Relaxed structures from a DFT study of N on Si's site in SiGe (F-43m)

They can include metastable forms and reference structures, such as a clean host or a free molecule. Learned potentials proposed many of the starting structures, and made any amorphous part.

A periodic cell (Ge128NSi127, charge +1), relaxed in HSE06:
256
Lattice="-11.1025 11.1025 11.1025 11.1025 -11.1025 11.1025 11.1025 11.1025 -11.1025" pbc="T T T"
Si 9.714 9.716 -9.713
Ge 8.325 8.329 -8.324
Ge 11.096 11.104 -8.321
Si 9.707 6.946 -6.931
Si 6.933 9.716 -6.933
Si 9.703 12.49 -6.928
Ge 5.552 13.881 -5.553
Ge 8.321 5.556 -5.546
Ge 5.545 8.332 -5.542
Ge 11.099 8.329 -5.549
Ge 8.307 11.104 -5.532
Si 4.161 4.169 -4.158
Si 9.707 4.17 -4.156
Si 6.933 6.944 -4.158
Si 12.485 6.909 -4.193
Si 4.153 9.724 -4.153
Si 9.708 9.716 -4.158
Si 4.17 15.273 -4.17
Si 6.909 12.495 -4.134
Ge 2.775 2.775 -2.775
Ge 8.325 2.778 -2.773
Ge 13.875 2.773 -2.774
Ge 16.647 5.545 -2.784
Ge 5.545 5.56 -2.77
Ge 11.099 5.553 -2.773
Ge 8.317 8.332 -2.77
Ge 13.876 8.307 -2.795
Ge 2.773 8.375 -2.727
Ge 5.502 11.104 -2.727
Si 9.714 1.389 -1.386
Si 15.265 1.386 -1.386
Si 6.933 4.169 -1.386
Si 12.488 4.163 -1.386
Si 18.035 4.161 -1.393
Si 4.153 6.949 -1.378
Si 9.708 6.944 -1.386
Si 15.263 6.933 -1.393
Si 6.928 9.724 -1.378
Si 12.489 9.703 -1.399
Si 1.352 9.775 -1.327
Si 4.102 12.525 -1.327
Si 1.422 15.205 -1.327
Ge 8.326 -0.001 0
Ge 19.429 0 0
Ge 5.55 2.775 0
Ge 11.096 2.781 0.002
Ge 16.653 2.776 0
Ge 2.772 5.549 0.003
Ge 8.307 5.57 0.002
Ge 13.878 5.551 0
Ge 11.102 8.327 0
Ge 5.502 8.375 0.002
Ge 8.328 11.105 0.003
Ge 5.562 13.884 -0.006
Ge 2.781 16.665 -0.006
Ge 0.002 19.431 0.003
Ge 2.609 11.269 0.167
Ge 0.166 13.711 0.167
Si 4.163 -1.387 1.386
Si 1.387 1.388 1.388
Si 6.938 1.388 1.388
Si 12.49 1.388 1.388
Si 18.041 1.388 1.388
Si 4.163 4.162 1.39
Si 9.703 4.174 1.388
Si 15.276 4.174 1.388
Si 1.387 6.939 1.388
Si 12.49 6.939 1.388
Si 6.909 6.968 1.393
Si 9.715 9.714 1.39
Si -1.328 9.775 1.353
Si 4.102 9.775 1.423
N 1.387 12.49 1.388
Si 6.938 12.49 1.388
Si -1.328 15.205 1.423
Si 4.102 15.205 1.353
Si 1.387 18.041 1.388
Ge 0.166 11.269 2.61
Ge 2.609 13.712 2.61
Ge 2.772 -2.774 2.773
Ge 13.878 -2.776 2.776
Ge 5.55 0 2.776
Ge 11.096 -0.006 2.774
Ge 16.653 -0.001 2.776
Ge -2.776 2.775 2.776
Ge 2.78 2.773 2.781
Ge 8.326 2.776 2.776
Ge 13.883 2.781 2.774
Ge 0.002 5.549 2.773
Ge 5.552 5.549 2.778
Ge 11.101 5.551 2.776
Ge 2.781 8.315 2.782
Ge 8.328 8.325 2.778
Ge -2.728 8.375 2.774
Ge 5.562 11.096 2.782
Ge 11.104 11.097 2.781
Ge 5.502 16.605 2.774
Ge -0.007 16.665 2.782
Si 1.422 9.775 4.103
Si -1.328 12.525 4.103
Si 4.102 12.455 4.103
Si 1.352 15.205 4.103
Si 15.263 -4.158 4.169
Si 1.385 -1.387 4.164
Si 6.933 -1.394 4.162
Si 12.488 -1.388 4.162
Si 4.174 1.387 4.175
Si 9.714 1.386 4.162
Si 15.265 1.39 4.162
Si -4.159 4.169 4.162
Si 1.389 4.162 4.164
Si 6.944 4.161 4.169
Si 12.492 4.163 4.162
Si -1.379 6.949 4.154
Si 4.17 6.932 4.171
Si 9.716 6.933 4.169
Si -4.154 9.724 4.154
Si 6.945 9.707 4.171
Si 12.49 9.703 4.175
Si -4.171 15.273 4.171
Si 6.928 15.256 4.154
Si 4.153 18.031 4.154
Ge 5.545 -2.785 5.546
Ge 11.099 -2.777 5.549
Ge 8.325 -0.003 5.549
Ge 13.875 0.002 5.55
Ge 11.104 2.773 5.55
Ge -2.771 5.56 5.546
Ge 13.88 5.553 5.549
Ge -5.543 8.332 5.546
Ge 0.001 8.375 5.503
Ge -2.728 11.104 5.503
Ge 5.502 13.876 5.503
Ge 2.773 16.605 5.503
Ge 13.876 -5.532 5.571
Ge 2.775 0 5.551
Ge -0.001 2.775 5.551
Ge 5.57 2.774 5.571
Ge 2.778 5.549 5.553
Ge 8.332 5.545 5.56
Ge 5.556 8.321 5.557
Ge 11.103 8.307 5.571
Ge 2.781 11.096 5.563
Ge 8.328 11.099 5.553
Ge -5.554 13.881 5.553
Ge -0.007 13.884 5.563
Si 6.933 -4.169 6.934
Si 4.161 -1.394 6.934
Si 9.707 -1.395 6.932
Si 1.387 1.388 6.939
Si 12.49 1.388 6.94
Si -1.387 4.169 6.934
Si 4.168 4.161 6.945
Si 9.723 4.154 6.949
Si -4.159 6.944 6.934
Si 6.944 6.933 6.945
Si 1.392 6.968 6.91
Si -6.934 9.716 6.934
Si -1.379 9.724 6.929
Si 4.17 9.707 6.946
Si 9.716 9.709 6.945
Si -4.135 12.495 6.91
Si 1.387 12.49 6.939
Si 6.909 12.485 6.91
Si 4.153 15.256 6.929
Si 12.484 -4.134 6.969
Si 6.968 1.382 6.969
Si 12.495 6.909 6.969
Ge 11.099 -5.554 8.325
Ge 8.321 -2.781 8.322
Ge -0.001 -0.001 8.327
Ge 5.548 -0.003 8.325
Ge 11.096 -0.006 8.316
Ge -2.774 2.778 8.325
Ge 2.775 2.776 8.327
Ge 13.884 2.782 8.316
Ge 5.559 5.545 8.333
Ge -5.547 5.556 8.322
Ge 0.001 5.57 8.307
Ge -8.325 8.329 8.325
Ge -2.771 8.332 8.318
Ge 2.778 8.325 8.329
Ge 8.332 8.318 8.333
Ge -5.532 11.104 8.307
Ge 0.002 11.105 8.329
Ge 5.552 11.099 8.329
Ge 8.307 13.876 8.307
Ge 8.374 2.773 8.375
Ge 11.104 5.503 8.375
Si 12.488 -6.941 9.715
Si 9.707 -4.171 9.708
Si 6.931 -1.395 9.707
Si -1.387 1.389 9.715
Si 4.161 1.386 9.715
Si -4.157 4.171 9.707
Si 1.387 4.174 9.704
Si 6.949 4.154 9.724
Si -6.932 6.946 9.707
Si -1.387 6.944 9.709
Si 4.168 6.933 9.717
Si 9.723 6.929 9.724
Si -9.713 9.716 9.715
Si -4.159 9.716 9.709
Si 1.389 9.714 9.716
Si 6.944 9.709 9.717
Si -6.929 12.49 9.704
Si 9.703 12.49 9.704
Si 9.775 1.353 9.776
Ge 11.096 -8.329 11.097
Ge 8.325 -5.554 11.1
Ge 5.548 -2.777 11.1
Ge 11.096 -2.787 11.096
Ge 2.773 -0.006 11.097
Ge 8.315 -0.006 11.096
Ge 0.001 2.781 11.097
Ge 5.549 2.773 11.105
Ge 8.374 5.503 11.105
Ge -2.774 5.553 11.1
Ge 2.775 5.551 11.102
Ge -5.55 8.329 11.1
Ge -0.001 8.327 11.103
Ge 5.57 8.307 11.104
Ge -8.322 11.104 11.097
Ge 2.78 11.097 11.105
Si 9.714 -6.941 12.488
Si 6.968 -4.134 12.485
Si 4.161 -1.388 12.488
Si 1.387 1.388 12.49
Si 6.939 1.388 12.49
Si -1.387 4.163 12.488
Si 4.161 4.163 12.492
Si -4.194 6.909 12.485
Si 1.387 6.939 12.49
Si 6.968 6.909 12.496
Si -1.4 9.703 12.49
Si 4.174 9.703 12.491
Ge 5.57 -5.532 13.877
Ge 2.775 -2.776 13.879
Ge 5.549 0.002 13.876
Ge -2.775 2.773 13.876
Ge 2.773 2.781 13.884
Ge 8.315 2.782 13.884
Ge -0.001 5.551 13.879
Ge 5.548 5.553 13.881
Ge -2.796 8.307 13.877
Si 4.168 -4.158 15.264
Si -1.387 1.386 15.266
Si 4.161 1.389 15.266
Si 1.387 4.174 15.277
Si -1.394 6.933 15.264
Ge -2.785 5.545 16.648
Ge 2.775 -0.001 16.654
Ge -0.001 2.776 16.654
Si 1.387 1.388 18.042
Si -1.394 4.161 18.036
Ge -0.001 0 19.43

A periodic cell (Ge128NSi127, net moment 1 μB), relaxed in HSE06:
256
Lattice="-11.1025 11.1025 11.1025 11.1025 -11.1025 11.1025 11.1025 11.1025 -11.1025" pbc="T T T"
Si 9.714 9.714 -9.714
Ge 8.326 8.325 -8.325
Ge 11.098 11.103 -8.323
Si 9.712 6.939 -6.937
Si 6.935 9.714 -6.935
Si 12.489 9.714 -6.939
Si 9.705 12.49 -6.93
Ge 11.099 8.326 -5.551
Ge 5.551 13.88 -5.55
Ge 8.323 5.554 -5.548
Ge 5.545 8.332 -5.542
Ge 8.31 11.104 -5.535
Si 4.163 4.168 -4.16
Si 9.712 4.165 -4.163
Si 6.935 6.942 -4.16
Si 12.488 6.913 -4.189
Si 4.155 9.722 -4.151
Si 9.709 9.714 -4.16
Si 4.165 15.268 -4.163
Si 6.913 12.492 -4.138
Ge 2.776 2.776 -2.776
Ge 8.326 2.778 -2.777
Ge 16.648 5.546 -2.785
Ge 5.545 5.56 -2.77
Ge 11.099 5.551 -2.777
Ge 8.317 8.332 -2.77
Ge 13.875 8.311 -2.792
Ge 11.101 11.102 -2.776
Ge 2.779 13.881 -2.773
Ge 2.768 8.37 -2.732
Ge 5.507 11.109 -2.732
Si 9.714 1.388 -1.389
Si 15.265 1.387 -1.389
Si 1.386 4.164 -1.388
Si 6.935 4.168 -1.388
Si 12.489 4.163 -1.389
Si 18.037 4.163 -1.392
Si 9.71 6.942 -1.388
Si 15.265 6.935 -1.392
Si 4.155 6.951 -1.38
Si 6.926 9.722 -1.38
Si 12.49 9.706 -1.396
Si 1.374 9.777 -1.325
Si 4.1 12.503 -1.325
Si 1.4 15.203 -1.325
Ge 8.326 -0.001 -0.001
Ge 19.429 -0.001 -0.001
Ge 5.551 2.776 0
Ge 11.098 2.779 0.001
Ge 16.653 2.776 -0.001
Ge 2.772 5.554 0.003
Ge 8.31 5.567 0.002
Ge 13.878 5.551 -0.001
Ge 11.101 8.327 0
Ge 5.506 8.37 0.007
Ge 8.323 11.105 0.002
Ge 5.548 13.881 -0.003
Ge 2.778 16.651 -0.004
Ge 0.002 19.426 0.002
Ge 2.612 11.266 0.163
Ge 0.163 13.715 0.163
Si 4.163 -1.389 1.387
Si 1.387 1.388 1.388
Si 6.938 1.388 1.388
Si 12.49 1.387 1.388
Si 18.041 1.388 1.388
Si -1.388 4.164 1.387
Si 4.162 4.164 1.389
Si 9.705 4.172 1.387
Si 15.274 4.172 1.388
Si 1.387 6.946 1.388
Si 12.49 6.939 1.388
Si 6.913 6.964 1.39
Si 9.713 9.715 1.389
Si -1.326 9.778 1.375
Si 4.1 9.777 1.401
N 1.387 12.49 1.388
Si 6.932 12.49 1.388
Si -1.326 15.203 1.401
Si 4.099 15.202 1.374
Si 1.387 18.035 1.388
Ge 0.162 11.266 2.613
Ge 2.611 13.715 2.613
Ge 13.878 -2.776 2.777
Ge 5.551 -0.001 2.776
Ge 11.098 -0.004 2.775
Ge 16.653 -0.001 2.777
Ge -2.776 2.776 2.776
Ge 2.779 2.775 2.779
Ge 8.326 2.776 2.777
Ge 13.881 2.779 2.775
Ge 0.002 5.554 2.773
Ge 5.551 5.552 2.778
Ge 11.101 5.551 2.777
Ge 2.778 8.329 2.779
Ge 8.325 8.326 2.778
Ge -2.732 8.371 2.769
Ge 5.548 11.099 2.779
Ge 11.102 11.098 2.78
Ge -2.774 13.881 2.779
Ge 8.323 13.875 2.773
Ge 5.506 16.609 2.769
Ge -0.004 16.651 2.779
Ge 2.772 19.426 2.773
Si 1.4 9.777 4.101
Si -1.325 12.503 4.101
Si 4.1 12.476 4.1
Si 1.374 15.203 4.1
Si 15.265 -4.16 4.168
Si 6.935 -1.393 4.164
Si 12.489 -1.388 4.164
Si 4.171 1.388 4.172
Si 9.714 1.387 4.164
Si 15.265 1.388 4.164
Si -4.161 4.168 4.164
Si 1.388 4.164 4.163
Si 6.942 4.163 4.168
Si 12.49 4.163 4.164
Si 4.165 6.939 4.165
Si 9.714 6.935 4.168
Si -1.381 6.951 4.156
Si -4.152 9.722 4.156
Si 6.938 9.712 4.166
Si 12.489 9.706 4.172
Si 9.713 12.489 4.163
Si -4.164 15.268 4.165
Si 6.926 15.258 4.156
Si 4.155 18.029 4.156
Ge 5.545 -2.785 5.546
Ge -2.771 5.56 5.546
Ge -5.543 8.332 5.546
Ge 0.006 8.37 5.508
Ge -2.733 11.109 5.507
Ge 2.778 11.099 5.549
Ge -0.004 13.881 5.549
Ge 5.506 13.871 5.507
Ge 2.768 16.609 5.507
Ge 13.876 -5.536 5.567
Ge 11.099 -2.776 5.552
Ge 2.775 -0.001 5.551
Ge 8.326 -0.003 5.552
Ge 13.875 0.002 5.554
Ge -0.001 2.776 5.551
Ge 5.566 2.773 5.567
Ge 11.104 2.773 5.554
Ge 8.332 5.546 5.56
Ge 2.777 5.552 5.552
Ge 13.88 5.551 5.552
Ge 5.553 8.324 5.554
Ge 11.104 8.311 5.567
Ge 8.325 11.1 5.552
Ge -5.551 13.88 5.552
Si 6.935 -4.167 6.936
Si 4.163 -1.393 6.936
Si 9.712 -1.39 6.939
Si 1.387 1.388 6.939
Si 12.49 1.388 6.946
Si -1.389 4.168 6.936
Si 4.167 4.163 6.942
Si -4.161 6.942 6.936
Si 6.942 6.935 6.943
Si 1.389 6.964 6.914
Si -6.935 9.714 6.936
Si -1.381 9.722 6.927
Si 4.165 9.713 6.939
Si 9.714 9.71 6.943
Si -4.139 12.492 6.914
Si 1.387 12.49 6.932
Si 6.913 12.488 6.914
Si 4.155 15.258 6.927
Si 12.488 -4.139 6.964
Si 6.964 1.386 6.964
Si 9.721 4.156 6.951
Si 12.491 6.913 6.964
Ge 11.099 -5.55 8.327
Ge 8.323 -2.779 8.324
Ge 5.552 -0.003 8.327
Ge 11.099 -0.004 8.329
Ge -2.777 2.778 8.327
Ge 2.776 2.776 8.327
Ge 5.559 5.546 8.332
Ge -5.549 5.554 8.324
Ge 0.001 5.567 8.311
Ge -8.325 8.325 8.327
Ge -2.771 8.332 8.318
Ge 2.777 8.326 8.326
Ge 8.332 8.318 8.332
Ge -5.536 11.104 8.311
Ge 0.002 11.105 8.324
Ge 5.551 11.1 8.326
Ge 11.101 11.101 8.327
Ge 2.772 13.875 8.324
Ge 8.31 13.876 8.311
Ge 8.37 2.768 8.371
Ge 11.109 5.507 8.371
Si 9.712 -4.164 9.713
Si 6.938 -1.39 9.713
Si -1.389 1.388 9.715
Si 4.164 1.387 9.715
Si -4.164 4.165 9.713
Si 1.387 4.172 9.706
Si 6.951 4.156 9.722
Si -6.938 6.939 9.713
Si -1.389 6.942 9.71
Si 4.167 6.935 9.715
Si 9.721 6.926 9.722
Si -9.715 9.714 9.715
Si -4.161 9.714 9.71
Si 1.388 9.715 9.714
Si 6.942 9.71 9.715
Si -6.931 12.49 9.706
Si 9.705 12.491 9.706
Si 9.777 1.374 9.778
Ge 11.098 -8.328 11.099
Ge 8.326 -5.55 11.1
Ge 5.552 -2.776 11.1
Ge 11.098 -2.773 11.099
Ge 2.774 -0.004 11.099
Ge 8.328 -0.004 11.099
Ge 0 2.779 11.099
Ge 5.553 2.773 11.105
Ge 8.37 5.507 11.109
Ge -2.777 5.551 11.1
Ge 2.776 5.551 11.102
Ge -5.552 8.325 11.1
Ge -0.001 8.327 11.102
Ge 5.566 8.311 11.104
Ge -8.324 11.103 11.099
Ge 2.779 11.098 11.103
Si 6.964 -4.138 12.489
Si 4.164 -1.388 12.489
Si 1.387 1.387 12.49
Si 6.945 1.388 12.49
Si -1.389 4.163 12.489
Si 4.164 4.163 12.491
Si -4.19 6.913 12.489
Si 1.387 6.939 12.49
Si 6.964 6.913 12.492
Si -1.397 9.706 12.491
Si 4.171 9.706 12.49
Ge 5.566 -5.536 13.876
Ge 2.776 -2.776 13.879
Ge 5.553 0.002 13.876
Ge 2.774 2.779 13.882
Ge -0.002 5.551 13.879
Ge 5.552 5.551 13.881
Ge -2.792 8.311 13.876
Si 4.167 -4.16 15.266
Si 4.164 1.388 15.266
Si 1.388 4.172 15.275
Si -1.393 6.935 15.266
Ge -2.785 5.546 16.648
Ge 2.776 -0.001 16.654
Ge -0.002 2.776 16.654
Si 1.387 1.388 18.042
Si -1.393 4.163 18.038

A periodic cell (Ge128NSi127, charge -1), relaxed in HSE06:
256
Lattice="-11.1025 11.1025 11.1025 11.1025 -11.1025 11.1025 11.1025 11.1025 -11.1025" pbc="T T T"
Ge 8.324 8.321 -8.322
Ge 11.095 11.099 -8.318
Si 6.935 9.712 -6.929
Si 12.489 9.705 -6.94
Si 9.699 12.485 -6.923
Ge 11.097 8.312 -5.561
Ge 5.542 8.336 -5.532
Ge 8.299 11.103 -5.522
Ge 5.54 13.883 -5.536
Si 4.171 4.165 -4.165
Si 6.938 6.939 -4.163
Si 12.492 6.893 -4.208
Si 9.712 9.706 -4.165
Si 4.149 9.728 -4.139
Si 6.894 12.488 -4.118
Si 4.146 15.257 -4.141
Ge 2.782 2.777 -2.777
Ge 11.102 5.549 -2.78
Ge 16.647 5.547 -2.785
Ge 5.544 5.561 -2.772
Ge 8.316 8.333 -2.772
Ge 13.877 8.298 -2.803
Ge 11.101 11.095 -2.777
Ge 8.321 13.878 -2.773
Ge 5.547 16.653 -2.775
Ge 2.758 8.406 -2.697
Ge 5.472 11.12 -2.697
Si 15.264 1.391 -1.384
Si 1.389 4.164 -1.388
Si 6.936 4.165 -1.39
Si 12.492 4.164 -1.388
Si 9.713 6.941 -1.39
Si 4.157 6.954 -1.378
Si 6.923 9.72 -1.378
Si 12.494 9.698 -1.402
Si 9.713 12.488 -1.388
Si 6.935 15.265 -1.386
Si 4.146 18.019 -1.379
Si 1.392 20.81 -1.385
Si 1.364 9.826 -1.271
Si 4.051 12.514 -1.271
Ge 13.872 0.005 0.003
Ge 19.433 -0.002 0.008
Ge 0 2.775 0.001
Ge 5.553 2.772 -0.002
Ge 11.102 2.775 0
Ge 16.656 2.777 0.004
Ge 8.33 5.547 0
Ge 2.774 5.554 0.002
Ge 13.884 5.553 -0.001
Ge 0.001 8.327 0.002
Ge 5.554 8.324 0.012
Ge 11.105 8.324 -0.002
Ge 8.324 11.103 0.002
Ge 5.551 13.876 0.002
Ge 2.73 16.611 -0.029
Ge -0.001 19.419 0
Ge 0.113 13.765 0.114
Ge 2.679 11.198 0.312
Si 15.257 -1.38 1.392
Si 1.384 1.382 1.385
Si 6.939 1.382 1.389
Si 12.487 1.39 1.393
Si 18.042 1.387 1.393
Si -1.389 4.164 1.39
Si 4.162 4.16 1.385
Si 9.716 4.161 1.39
Si 15.281 4.178 1.393
Si 1.395 6.944 1.396
Si 6.944 6.934 1.392
Si 12.495 6.938 1.388
Si 4.182 9.696 1.43
Si 9.718 9.715 1.385
Si -1.272 9.826 1.365
Si 6.934 12.482 1.396
Si 4.051 15.149 1.364
Si 1.383 18.017 1.383
Si -1.386 20.81 1.393
N 1.886 11.991 1.887
Ge 0.311 11.198 2.679
Ge 2.679 13.566 2.679
Ge -0.03 16.611 2.731
Ge 13.877 -2.774 2.783
Ge 5.549 -0.008 2.775
Ge 11.095 -0.009 2.779
Ge 16.651 0.001 2.783
Ge -2.778 2.776 2.783
Ge 2.769 2.773 2.77
Ge 8.331 2.767 2.778
Ge 13.886 2.782 2.779
Ge 5.558 5.538 2.775
Ge 11.11 5.547 2.778
Ge 0.001 5.554 2.775
Ge 2.802 8.299 2.803
Ge 8.339 8.319 2.775
Ge -2.698 8.406 2.758
Ge 5.579 11.075 2.803
Ge 8.324 13.876 2.775
Ge 5.472 16.575 2.758
Ge 2.765 19.415 2.766
Si -4.14 9.728 4.15
Si -1.272 12.513 4.052
Si 1.364 15.149 4.052
Si -4.141 15.257 4.147
Si -1.38 18.018 4.147
Si 4.149 18.017 4.15
Si 9.712 -4.162 4.172
Si 15.268 -4.16 4.173
Si 6.935 -1.398 4.166
Si 12.489 -1.386 4.173
Si 4.155 1.383 4.156
Si 9.716 1.383 4.171
Si 15.264 1.388 4.173
Si -4.166 4.165 4.172
Si 1.384 4.16 4.163
Si 6.941 4.155 4.162
Si 12.494 4.161 4.171
Si 4.178 6.912 4.179
Si 9.722 6.937 4.162
Si -1.379 6.954 4.158
Si 1.429 9.696 4.182
Si 6.965 9.699 4.179
Si 4.181 12.448 4.182
Si 6.923 15.256 4.158
Ge 5.542 -2.794 5.542
Ge 2.774 -0.008 5.55
Ge 5.54 2.77 5.541
Ge -2.772 5.561 5.545
Ge 8.326 5.552 5.543
Ge -5.534 8.336 5.542
Ge 11.108 8.337 5.541
Ge -2.698 11.12 5.472
Ge -5.537 13.883 5.541
Ge 2.757 16.575 5.472
Ge -2.776 16.653 5.548
Ge 13.877 -5.524 5.581
Ge 11.097 -2.765 5.567
Ge 8.324 -0.005 5.558
Ge 13.868 0.009 5.565
Ge -0.003 2.772 5.554
Ge 11.102 2.775 5.562
Ge 2.774 5.538 5.559
Ge 13.882 5.554 5.558
Ge 0.012 8.324 5.554
Ge 5.559 8.318 5.56
Ge 2.802 11.075 5.579
Ge 8.339 11.103 5.559
Ge 0.001 13.876 5.551
Ge 5.553 13.866 5.554
Si 9.713 -6.937 6.937
Si 6.938 -4.164 6.939
Si 4.165 -1.398 6.936
Si 1.388 1.382 6.94
Si 6.927 1.392 6.928
Si -1.391 4.165 6.937
Si 4.161 4.155 6.941
Si 9.704 4.173 6.934
Si -4.164 6.939 6.939
Si 1.391 6.934 6.944
Si 6.943 6.935 6.944
Si 12.486 6.95 6.928
Si -6.93 9.712 6.936
Si -1.379 9.72 6.923
Si 9.722 9.717 6.942
Si -4.119 12.488 6.895
Si 1.395 12.482 6.934
Si 6.944 12.486 6.945
Si -1.387 15.264 6.936
Si 4.157 15.256 6.924
Si 12.492 -4.119 6.985
Si 9.722 -1.371 6.962
Si 12.485 1.392 6.964
Si 4.178 9.699 6.966
Ge 8.33 -8.326 8.331
Ge 11.102 -5.547 8.329
Ge 8.327 -2.772 8.328
Ge 5.557 -0.005 8.324
Ge 2.777 2.767 8.332
Ge 8.309 2.783 8.31
Ge -0.001 5.548 8.331
Ge 5.542 5.552 8.327
Ge 11.094 5.569 8.309
Ge -8.322 8.321 8.324
Ge -2.772 8.333 8.317
Ge 2.774 8.319 8.34
Ge 8.326 8.335 8.327
Ge -5.523 11.103 8.3
Ge 0.001 11.103 8.324
Ge 5.558 11.103 8.34
Ge -2.774 13.878 8.322
Ge 2.774 13.876 8.324
Ge 11.073 0.045 8.369
Ge 13.832 2.805 8.369
Si 9.716 -9.717 9.717
Si 6.936 -6.937 9.713
Si 4.171 -4.162 9.713
Si 9.715 -4.161 9.716
Si 6.961 -1.371 9.723
Si 4.17 1.383 9.717
Si 9.732 1.501 9.733
Si 12.376 4.146 9.732
Si 1.389 4.161 9.717
Si 6.933 4.173 9.705
Si -1.391 6.941 9.713
Si 4.161 6.937 9.723
Si 9.704 6.944 9.705
Si -4.166 9.706 9.713
Si 1.384 9.715 9.718
Si 6.941 9.717 9.723
Si -6.924 12.486 9.7
Si -1.389 12.488 9.714
Ge 8.328 -5.547 11.102
Ge 5.566 -2.766 11.098
Ge 2.778 -0.009 11.096
Ge 8.368 0.045 11.074
Ge 0 2.775 11.103
Ge 5.561 2.776 11.103
Ge -2.781 5.549 11.102
Ge 2.777 5.547 11.111
Ge 8.308 5.569 11.095
Ge -5.562 8.312 11.098
Ge -0.003 8.324 11.106
Ge 5.54 8.337 11.109
Ge -8.319 11.099 11.096
Ge -2.778 11.095 11.101
Si 9.732 4.146 12.377
Si 6.984 -4.12 12.493
Si 4.172 -1.386 12.49
Si 1.392 1.39 12.488
Si 6.963 1.392 12.486
Si -1.389 4.164 12.493
Si 4.17 4.161 12.495
Si -4.208 6.893 12.493
Si 1.388 6.938 12.496
Si 6.927 6.95 12.487
Si -6.941 9.705 12.49
Si -1.403 9.698 12.495
Ge 8.368 2.804 13.833
Ge 5.579 -5.524 13.878
Ge 2.782 -2.774 13.878
Ge 0.002 0.005 13.873
Ge 5.564 0.009 13.869
Ge 2.778 2.782 13.887
Ge -0.002 5.553 13.885
Ge 5.557 5.554 13.883
Ge -2.804 8.298 13.878
Si 4.172 -4.16 15.269
Si 1.391 -1.38 15.258
Si -1.385 1.391 15.265
Si 4.172 1.388 15.264
Si 1.392 4.178 15.282
Ge -2.786 5.547 16.648
Ge 2.782 0.001 16.652
Ge 0.003 2.778 16.657
Si 1.392 1.387 18.043
Ge 0.007 -0.002 19.434
